Relaxed structures from a DFT study of In(acac)3 adsorbed on amorphous InGaZnO4 with 6.9 OH per nm²

They can include metastable forms and reference structures, such as a clean host or a free molecule. Learned potentials proposed many of the starting structures, and made any amorphous part.

A slab (C15Ga24H49In25O116Zn24), relaxed in r2SCAN+rVV10 with the first 98 atoms held:
253
Lattice="15.4868 0 0 -0.1021 15.0352 0 0 0 36" pbc="T T F"
H 13.029 4.179 5.038
H 4.184 5.554 5
H 5.234 11.696 5.038
H 11.877 13.072 5
O 13.683 4.069 5.732
H 7.177 4.803 5.737
O 5.889 11.587 5.732
H 14.87 12.321 5.737
O 4.207 5.426 5.95
O 11.899 12.943 5.95
O 13.053 0.759 6.05
O 5.259 8.277 6.05
H 0.749 6.621 6.134
H 8.441 14.139 6.134
O 7.815 4.482 6.381
O 0.02 12 6.381
H 9.416 5.014 6.561
H 1.622 12.531 6.561
Zn 7.619 2.545 6.902
Zn 15.311 10.063 6.902
O 5.814 2.281 7.016
Zn 14.177 5.475 7.03
O 0.263 6.619 6.963
O 13.507 9.799 7.016
Zn 6.383 12.993 7.03
O 7.955 14.137 6.963
In 13.474 2.422 7.124
Zn 4.81 3.884 7.088
Ga 4.793 6.894 7.071
In 5.679 9.94 7.124
Zn 12.502 11.401 7.088
Ga 12.486 14.412 7.071
O 10.194 4.968 7.162
O 2.399 12.485 7.162
O 9.234 1.816 7.442
O 1.44 9.334 7.442
O 5.685 5.521 8.051
O 12.799 6.346 8.114
O 13.377 13.039 8.051
O 5.005 13.863 8.114
O 3.44 1.095 8.243
Ga 9.948 3.357 8.173
Zn 7.566 5.383 8.236
O 11.132 8.613 8.243
Ga 2.154 10.875 8.173
Zn 15.258 12.901 8.236
O 14.334 3.949 8.269
O 6.54 11.467 8.269
O 11.721 3.012 8.376
O 3.424 4.023 8.447
H 2.582 4.517 8.396
In 10.544 6.698 8.402
O 3.55 7.158 8.45
O 3.927 10.53 8.376
O 11.116 11.54 8.447
H 10.275 12.035 8.396
In 2.75 14.216 8.402
O 11.243 14.675 8.45
In 5.529 0.868 8.578
In 1.426 7.387 8.645
In 13.221 8.385 8.578
In 9.118 14.905 8.645
O 13.867 1.059 8.787
O 6.073 8.577 8.787
O 8.496 6.919 8.881
O 0.701 14.437 8.881
O 8.463 3.826 9.243
O 0.668 11.343 9.243
O 7.379 0.467 9.582
In 12.734 4.636 9.6
O 1.461 5.46 9.619
O 15.071 7.985 9.582
In 4.939 12.153 9.6
O 9.153 12.978 9.619
Ga 15.463 0.855 9.681
O 1.015 2.371 9.734
Zn 0.083 4.048 9.749
Ga 7.668 8.373 9.681
O 8.707 9.889 9.734
Zn 7.775 11.566 9.749
In 12.019 1.399 9.783
In 4.501 5.53 9.838
In 4.225 8.917 9.783
In 12.194 13.047 9.838
In 3.087 2.375 9.89
In 10.779 9.893 9.89
O 10.985 5.633 10.12
O 3.19 13.151 10.12
O 5.166 2.21 10.183
O 12.858 9.728 10.183
O 9.916 1.225 10.385
Zn 8.12 2.108 10.381
O 2.121 8.743 10.385
Zn 0.326 9.626 10.381
Zn 7.973 4.783 10.968
O 14.294 5.046 10.964
Zn 0.179 12.3 10.968
O 6.499 12.564 10.964
O 6.314 5.732 10.891
O 13.997 13.259 10.885
O 12.453 3.01 10.967
O 4.71 10.517 10.964
O 2.752 0.624 11.111
O 10.435 8.151 11.125
O 3.535 4.274 11.206
O 11.222 11.802 11.207
Zn 14.98 6.87 11.271
Zn 7.14 14.39 11.301
Ga 1.913 5.073 11.434
O 4.302 7.415 11.428
Ga 9.595 12.591 11.437
O 15.095 0.84 11.524
O 7.308 8.374 11.519
O 11.963 14.944 11.486
O 7.461 2.969 11.907
Ga 10.601 6.372 11.862
O 15.152 10.499 11.901
Ga 2.805 13.875 11.865
Ga 10.322 0.491 12.061
Ga 6.096 7.111 12.097
Ga 2.586 7.996 12.106
Ga 13.768 14.619 12.106
O 0.905 3.701 12.183
O 1.348 6.64 12.21
O 8.6 11.238 12.223
O 9.019 14.158 12.212
In 5.423 2.302 12.276
O 9.235 5.14 12.32
In 13.131 9.821 12.272
O 1.408 12.676 12.327
In 1.458 1.61 12.43
In 9.137 9.154 12.456
In 13.273 3.885 12.58
O 13.984 7.871 12.633
In 5.504 11.394 12.594
O 6.254 0.354 12.683
O 12.038 5.63 12.908
O 4.248 13.119 12.862
Zn 1.144 10.875 13.146
O 10.151 1.869 13.245
Zn 8.932 3.354 13.159
O 2.43 9.475 13.185
O 1.982 14.855 13.446
O 3.507 2.238 13.531
O 9.753 7.373 13.452
O 11.228 9.764 13.518
Ga 13.401 6.557 13.738
O 5.496 3.833 13.79
O 6.689 6.963 13.843
O 13.226 11.337 13.803
Ga 5.534 14.066 13.772
O 13.067 2.301 13.94
O 14.296 14.44 13.861
Ga 0.579 4.079 13.988
O 14.478 5.015 14.014
O 5.283 9.889 14.031
Ga 8.308 11.647 14.04
O 6.7 12.575 14.021
H 6.38 4.018 14.192
Zn 8.538 6.098 14.21
H 14.083 11.508 14.248
Zn 0.678 13.629 14.188
O 3.668 7.361 14.324
O 0.685 2.259 14.421
Ga 3.665 9.205 14.541
O 8.381 9.818 14.464
Ga 11.427 1.79 14.579
O 2.175 4.713 14.558
O 9.935 12.299 14.558
Zn 14.546 1.325 14.72
Ga 3.856 3.706 14.736
O 8.016 4.274 14.651
Ga 11.582 11.239 14.736
O 0.328 11.757 14.725
Zn 6.775 8.888 14.804
O 11.474 0.021 14.951
In 2.826 0.799 15.091
In 10.656 8.278 15.062
H 7.823 1.223 15.205
Zn 5.423 6.456 15.192
O 12.632 7.326 15.256
O 4.616 14.713 15.276
Zn 13.131 14.067 15.407
Ga 2.727 6.228 15.465
H 11.405 3.902 15.622
H 8.18 4.013 15.57
H 0.658 11.502 15.592
O 10.851 3.119 15.752
H 13.232 7.869 15.779
Ga 10.444 13.662 15.754
H 5.288 0.071 15.945
O 4.249 5.179 15.923
H 6.303 1.76 15.958
O 9.432 6.886 16.045
O 12.022 12.645 15.98
O 1.347 14.554 16.018
C 7.284 1.325 16.154
O 3.671 2.406 16.185
O 3.016 9.646 16.181
O 11.385 9.92 16.165
O 6.095 7.921 16.333
O 14.25 0.387 16.407
H 0.596 14.941 16.496
H 7.219 0.316 16.572
H 9.928 6.293 16.635
O 1.545 6.977 16.574
H 3.414 10.438 16.552
H 0.286 2.846 16.74
H 1.806 7.897 16.723
H 5.457 8.361 16.903
H 13.748 0.985 16.985
H 3.348 2.777 17.012
H 11.047 10.268 16.995
O 9.17 13.958 16.954
C 8.079 2.19 17.091
H 6.535 3.659 17.17
H 9.268 14.866 17.289
O 9.219 1.74 17.439
O 13.204 2.91 17.352
C 7.538 3.412 17.496
O 11.467 5.126 17.516
C 14.078 3.79 17.646
C 0.024 3.327 17.688
H 0.713 4.149 17.881
C 12.53 5.71 17.912
H 11.567 7.625 17.867
In 10.996 2.981 17.96
C 13.8 5.128 17.951
H 7.773 6.37 18.069
O 11.569 0.898 18.243
H 14.634 5.759 18.225
H 13.091 13.776 18.3
C 8.187 4.317 18.364
C 12.367 7.119 18.408
H 13.291 7.695 18.354
H 0.128 2.564 18.465
H 6.387 5.47 18.684
O 9.357 4.16 18.815
C 7.469 5.573 18.758
H 11.463 13.454 18.861
C 12.393 13.965 19.12
C 12.229 0.404 19.214
H 12.059 7.067 19.457
H 7.764 5.867 19.764
O 11.776 3.27 19.928
H 12.806 13.556 20.039
C 12.716 1.114 20.32
C 12.483 2.464 20.612
H 13.295 0.553 21.04
H 13.711 3.906 21.566
C 13.086 3.058 21.853
H 13.679 2.343 22.419
H 12.287 3.452 22.484

A slab (C15Ga24H49In25O116Zn24), relaxed in r2SCAN+rVV10 with the first 98 atoms held:
253
Lattice="15.4868 0 0 -0.1021 15.0352 0 0 0 36" pbc="T T F"
H 13.029 4.179 5.038
H 4.184 5.554 5
H 5.234 11.696 5.038
H 11.877 13.072 5
O 13.683 4.069 5.732
H 7.177 4.803 5.737
O 5.889 11.587 5.732
H 14.87 12.321 5.737
O 4.207 5.426 5.95
O 11.899 12.943 5.95
O 13.053 0.759 6.05
O 5.259 8.277 6.05
H 0.749 6.621 6.134
H 8.441 14.139 6.134
O 7.815 4.482 6.381
O 0.02 12 6.381
H 9.416 5.014 6.561
H 1.622 12.531 6.561
Zn 7.619 2.545 6.902
Zn 15.311 10.063 6.902
O 5.814 2.281 7.016
Zn 14.177 5.475 7.03
O 0.263 6.619 6.963
O 13.507 9.799 7.016
Zn 6.383 12.993 7.03
O 7.955 14.137 6.963
In 13.474 2.422 7.124
Zn 4.81 3.884 7.088
Ga 4.793 6.894 7.071
In 5.679 9.94 7.124
Zn 12.502 11.401 7.088
Ga 12.486 14.412 7.071
O 10.194 4.968 7.162
O 2.399 12.485 7.162
O 9.234 1.816 7.442
O 1.44 9.334 7.442
O 5.685 5.521 8.051
O 12.799 6.346 8.114
O 13.377 13.039 8.051
O 5.005 13.863 8.114
O 3.44 1.095 8.243
Ga 9.948 3.357 8.173
Zn 7.566 5.383 8.236
O 11.132 8.613 8.243
Ga 2.154 10.875 8.173
Zn 15.258 12.901 8.236
O 14.334 3.949 8.269
O 6.54 11.467 8.269
O 11.721 3.012 8.376
O 3.424 4.023 8.447
H 2.582 4.517 8.396
In 10.544 6.698 8.402
O 3.55 7.158 8.45
O 3.927 10.53 8.376
O 11.116 11.54 8.447
H 10.275 12.035 8.396
In 2.75 14.216 8.402
O 11.243 14.675 8.45
In 5.529 0.868 8.578
In 1.426 7.387 8.645
In 13.221 8.385 8.578
In 9.118 14.905 8.645
O 13.867 1.059 8.787
O 6.073 8.577 8.787
O 8.496 6.919 8.881
O 0.701 14.437 8.881
O 8.463 3.826 9.243
O 0.668 11.343 9.243
O 7.379 0.467 9.582
In 12.734 4.636 9.6
O 1.461 5.46 9.619
O 15.071 7.985 9.582
In 4.939 12.153 9.6
O 9.153 12.978 9.619
Ga 15.463 0.855 9.681
O 1.015 2.371 9.734
Zn 0.083 4.048 9.749
Ga 7.668 8.373 9.681
O 8.707 9.889 9.734
Zn 7.775 11.566 9.749
In 12.019 1.399 9.783
In 4.501 5.53 9.838
In 4.225 8.917 9.783
In 12.194 13.047 9.838
In 3.087 2.375 9.89
In 10.779 9.893 9.89
O 10.985 5.633 10.12
O 3.19 13.151 10.12
O 5.166 2.21 10.183
O 12.858 9.728 10.183
O 9.916 1.225 10.385
Zn 8.12 2.108 10.381
O 2.121 8.743 10.385
Zn 0.326 9.626 10.381
Zn 7.973 4.783 10.968
O 14.294 5.046 10.964
Zn 0.179 12.3 10.968
O 6.499 12.564 10.964
O 6.314 5.731 10.883
O 13.999 13.256 10.884
O 12.473 3.002 10.969
O 4.714 10.514 10.965
O 2.744 0.623 11.109
O 10.441 8.144 11.116
O 3.539 4.285 11.21
O 11.22 11.803 11.207
Zn 14.962 6.87 11.29
Zn 7.133 14.393 11.298
Ga 1.911 5.076 11.439
O 4.296 7.418 11.435
Ga 9.593 12.593 11.437
O 15.111 0.842 11.527
O 7.315 8.371 11.523
O 11.967 14.938 11.485
O 7.459 2.963 11.916
Ga 10.607 6.36 11.864
O 15.156 10.492 11.904
Ga 2.812 13.88 11.868
Ga 10.329 0.494 12.059
Ga 6.089 7.11 12.082
Ga 2.574 8.006 12.089
Ga 13.779 14.628 12.093
O 0.9 3.713 12.186
O 1.346 6.65 12.211
O 8.605 11.229 12.224
O 9.023 14.16 12.216
In 5.408 2.301 12.284
O 9.224 5.139 12.319
In 13.13 9.814 12.272
O 1.407 12.68 12.328
In 9.158 9.141 12.444
In 1.485 1.625 12.46
O 6.211 0.333 12.65
In 13.288 3.871 12.591
In 5.519 11.398 12.588
O 13.957 7.865 12.66
O 12.038 5.601 12.884
O 4.244 13.101 12.875
Zn 1.152 10.872 13.144
O 10.19 1.87 13.239
Zn 8.944 3.344 13.156
O 2.439 9.467 13.187
O 3.501 2.253 13.507
O 9.796 7.341 13.45
O 11.213 9.772 13.52
O 2.009 14.857 13.455
Ga 13.343 6.555 13.761
O 6.684 6.934 13.82
O 13.231 11.339 13.795
Ga 5.524 14.062 13.785
O 5.539 3.744 13.898
O 14.3 14.449 13.854
O 13.068 2.31 13.991
Ga 0.583 4.099 13.997
O 14.471 5.036 14.023
O 5.32 9.875 14.014
Ga 8.316 11.636 14.036
O 6.715 12.572 14.022
Zn 8.517 6.081 14.178
H 14.091 11.487 14.244
Zn 0.687 13.623 14.17
H 6.399 3.909 14.339
O 0.666 2.282 14.419
O 3.735 7.397 14.417
O 2.192 4.752 14.524
Ga 3.683 9.236 14.542
O 8.417 9.801 14.469
Ga 11.419 1.824 14.633
O 9.935 12.3 14.569
Zn 14.56 1.326 14.73
O 8.149 4.23 14.745
Zn 6.795 8.849 14.735
Ga 11.592 11.228 14.732
O 0.321 11.744 14.716
H 7.041 1.451 14.764
Ga 3.841 3.681 14.78
O 11.46 0.042 15.057
In 2.892 0.744 15.119
In 10.537 8.332 15.089
H 8.75 1.328 15.207
Zn 5.458 6.435 15.214
O 12.492 7.281 15.27
O 4.668 14.71 15.302
H 7.608 14.937 15.304
Zn 13.14 14.027 15.357
C 7.749 0.986 15.454
H 8.629 3.983 15.547
Ga 2.749 6.232 15.479
H 0.668 11.482 15.575
H 13.076 7.783 15.85
Ga 10.463 13.634 15.775
O 10.76 2.988 15.874
H 11.319 3.769 15.945
O 4.263 5.18 15.936
H 5.331 0.088 16.003
O 9.18 7.023 16.014
O 12.041 12.625 15.982
O 1.347 14.497 15.977
O 3.049 9.836 16.135
O 3.446 2.44 16.163
O 11.383 9.923 16.174
O 6.325 7.843 16.345
O 14.251 0.343 16.406
H 3.486 10.65 16.402
H 8.455 7.374 16.549
H 0.636 14.873 16.517
O 1.579 6.989 16.598
H 1.816 7.916 16.731
C 7.369 1.296 16.864
H 5.754 8.266 16.992
H 11.099 10.296 17.013
H 13.738 0.777 17.093
H 3.739 2.516 17.1
O 9.222 13.768 17.057
O 6.19 0.916 17.211
H 9.22 2.248 17.212
H 2.281 12.904 17.289
H 9.187 14.624 17.498
C 8.284 1.964 17.676
H 3.512 4.904 18.2
H 2.017 4.006 18.29
H 2.742 11.458 18.262
C 2.647 12.542 18.256
H 5.012 11.431 18.633
H 8.239 12.327 18.605
C 3.925 13.246 18.588
O 4.129 2.447 18.74
O 3.829 14.52 18.66
C 5.091 12.498 18.791
C 2.836 4.401 18.898
C 8.087 2.391 19.002
H 10.003 3.39 18.988
H 1.891 12.839 18.986
H 7.193 10.986 19.156
C 6.337 12.972 19.229
In 5.461 0.83 19.254
C 7.486 12.018 19.338
C 3.556 3.265 19.548
H 2.433 5.112 19.615
O 6.605 14.174 19.565
O 7.066 2.159 19.721
C 9.161 3.212 19.652
H 8.733 4.166 19.966
H 7.94 12.109 20.327
H 9.5 2.703 20.557
C 3.561 3.143 20.939
O 4.757 1.096 21.242
H 3.046 3.917 21.489
C 4.117 2.099 21.694
C 3.955 2.118 23.186
H 3.488 1.185 23.505
H 3.365 2.963 23.535
H 4.945 2.15 23.646

The free adsorbate (C15H21InO6), relaxed in r2SCAN+rVV10:
43
C15H21InO6
In 0.083 -0.042 -0.012
C 3.091 -0.943 -3.134
C 2.382 -1.019 -1.811
O 1.383 -0.241 -1.698
C 2.856 -1.908 -0.837
C 2.323 -2.103 0.445
C 2.975 -3.101 1.36
O 1.315 -1.507 0.939
H 3.428 0.083 -3.296
H 2.38 -1.171 -3.931
H 3.939 -1.621 -3.198
H 3.721 -2.5 -1.099
H 3.83 -3.595 0.906
H 3.29 -2.59 2.273
H 2.234 -3.846 1.654
C -3.107 -2.684 -1.577
C -2.335 -1.419 -1.331
O -1.248 -1.575 -0.689
C -2.846 -0.207 -1.813
C -2.255 1.058 -1.689
C -2.945 2.246 -2.299
O -1.16 1.322 -1.101
H -3.343 -3.145 -0.615
H -4.025 -2.517 -2.135
H -2.472 -3.388 -2.118
H -3.786 -0.254 -2.344
H -3.881 1.986 -2.788
H -3.133 2.986 -1.519
H -2.272 2.711 -3.021
C -2.011 1.029 3.742
C -0.99 1.096 2.64
O -1.081 0.17 1.774
C -0.046 2.131 2.653
C 0.989 2.33 1.729
C 1.921 3.493 1.919
O 1.238 1.607 0.713
H -1.908 0.074 4.259
H -1.914 1.843 4.457
H -3.01 1.044 3.301
H -0.114 2.841 3.465
H 1.691 4.079 2.805
H 1.87 4.132 1.035
H 2.945 3.12 1.981
